Relaxed structures from a DFT study of the reaction H2O(g) → OH* + H* (dissociative adsorption) at the two atoms of one dimer (bare Ge and bare Ge) on otherwise H-covered Si(001)-2×1

They can include metastable forms and reference structures, such as a clean host or a free molecule. Learned potentials proposed many of the starting structures, and made any amorphous part.

A slab (Ge2H48OSi110), relaxed in r2SCAN+rVV10 with the first 64 atoms held:
161
Lattice="15.3748 0 0 0 15.3748 0 0 0 25" pbc="T T F"
H 1.922 0.789 6
H 5.766 0.789 6
H 9.609 0.789 6
H 13.453 0.789 6
H 1.922 3.055 6
H 5.766 3.055 6
H 9.609 3.055 6
H 13.453 3.055 6
H 1.922 4.633 6
H 5.766 4.633 6
H 9.609 4.633 6
H 13.453 4.633 6
H 1.922 6.899 6
H 5.766 6.899 6
H 9.609 6.899 6
H 13.453 6.899 6
H 1.922 8.476 6
H 5.766 8.476 6
H 9.609 8.476 6
H 13.453 8.476 6
H 1.922 10.742 6
H 5.766 10.742 6
H 9.609 10.742 6
H 13.453 10.742 6
H 1.922 12.32 6
H 5.766 12.32 6
H 9.609 12.32 6
H 13.453 12.32 6
H 1.922 14.586 6
H 5.766 14.586 6
H 9.609 14.586 6
H 13.453 14.586 6
Si 1.922 1.922 6.968
Si 5.766 1.922 6.968
Si 9.609 1.922 6.968
Si 13.453 1.922 6.968
Si 1.922 5.766 6.968
Si 5.766 5.766 6.968
Si 9.609 5.766 6.968
Si 13.453 5.766 6.968
Si 1.922 9.609 6.968
Si 5.766 9.609 6.968
Si 9.609 9.609 6.968
Si 13.453 9.609 6.968
Si 1.922 13.453 6.968
Si 5.766 13.453 6.968
Si 9.609 13.453 6.968
Si 13.453 13.453 6.968
Si 0 1.922 8.327
Si 3.844 1.922 8.327
Si 7.687 1.922 8.327
Si 11.531 1.922 8.327
Si 0 5.766 8.327
Si 3.844 5.766 8.327
Si 7.687 5.766 8.327
Si 11.531 5.766 8.327
Si 0 9.609 8.327
Si 3.844 9.609 8.327
Si 7.687 9.609 8.327
Si 11.531 9.609 8.327
Si 0 13.453 8.327
Si 3.844 13.453 8.327
Si 7.687 13.453 8.327
Si 11.531 13.453 8.327
Si 3.877 0 9.685
Si 7.656 0 9.684
Si 11.565 0 9.683
Si 15.342 0 9.683
Si 3.872 3.842 9.682
Si 7.658 3.844 9.684
Si 11.564 3.844 9.686
Si 15.336 3.844 9.686
Si 3.874 7.687 9.683
Si 7.661 7.687 9.684
Si 11.567 7.687 9.687
Si 15.336 7.687 9.685
Si 3.872 11.532 9.681
Si 7.658 11.531 9.683
Si 11.566 11.531 9.684
Si 15.337 11.53 9.685
Si 1.922 0 10.958
Si 9.611 0 10.957
Si 1.918 3.843 10.957
Si 9.611 3.847 10.963
Si 1.919 7.687 10.955
Si 9.612 7.685 10.964
Si 1.919 11.532 10.956
Si 9.613 11.53 10.959
Si 5.768 0 11.126
Si 13.455 0 11.124
Si 5.763 3.835 11.116
Si 13.45 3.852 11.134
Si 5.768 7.686 11.116
Si 13.453 7.686 11.136
Si 5.763 11.54 11.115
Si 13.452 11.524 11.133
Si 1.921 1.922 12.274
Si 9.615 1.921 12.273
Si 1.914 5.766 12.272
Si 9.646 5.767 12.289
Si 1.915 9.609 12.271
Si 9.653 9.608 12.278
Si 1.921 13.453 12.274
Si 9.614 13.453 12.273
Si 5.769 1.921 12.529
Si 13.452 1.922 12.525
Si 5.756 5.76 12.51
Si 13.429 5.769 12.547
Si 5.756 9.614 12.504
Si 13.432 9.606 12.543
Si 5.768 13.453 12.528
Si 13.453 13.453 12.524
Si 7.784 5.707 13.743
Si 7.791 9.66 13.723
Si 0.108 1.922 13.767
Si 3.736 1.921 13.766
Si 7.802 1.917 13.767
Si 11.425 1.925 13.768
Si 0.102 5.767 13.767
Si 3.733 5.759 13.758
Si 11.418 5.84 13.828
Si 11.422 9.533 13.821
Si 0.104 9.607 13.766
Si 3.734 9.615 13.757
Si 0.108 13.453 13.767
Si 3.736 13.455 13.766
Si 7.8 13.458 13.767
Si 11.426 13.451 13.767
Ge 8.644 7.684 14.773
Si 0.717 0 14.986
Si 3.126 0 14.987
Si 8.414 0 14.988
Si 10.822 0 14.984
Si 0.715 3.845 14.985
Si 3.124 3.842 14.984
Si 8.434 3.825 14.992
Si 10.843 3.861 14.976
Si 0.72 7.687 14.989
Si 3.132 7.687 14.969
Si 0.716 11.529 14.985
Si 3.124 11.533 14.982
Si 8.439 11.54 14.976
Si 10.848 11.511 14.969
Ge 11.079 7.691 15.427
H 0.185 -0.001 16.381
H 3.663 0 16.38
H 7.875 -0.001 16.381
H 11.353 0 16.38
H 0.186 3.843 16.382
H 3.665 3.85 16.377
H 7.878 3.842 16.378
H 11.352 3.826 16.381
H 0.205 7.688 16.39
H 3.696 7.689 16.36
H 0.188 11.53 16.382
H 3.666 11.525 16.375
H 7.884 11.504 16.367
H 11.346 11.541 16.378
H 6.564 7.749 16.507
O 7.513 7.702 16.692
H 7.73 8.506 17.182
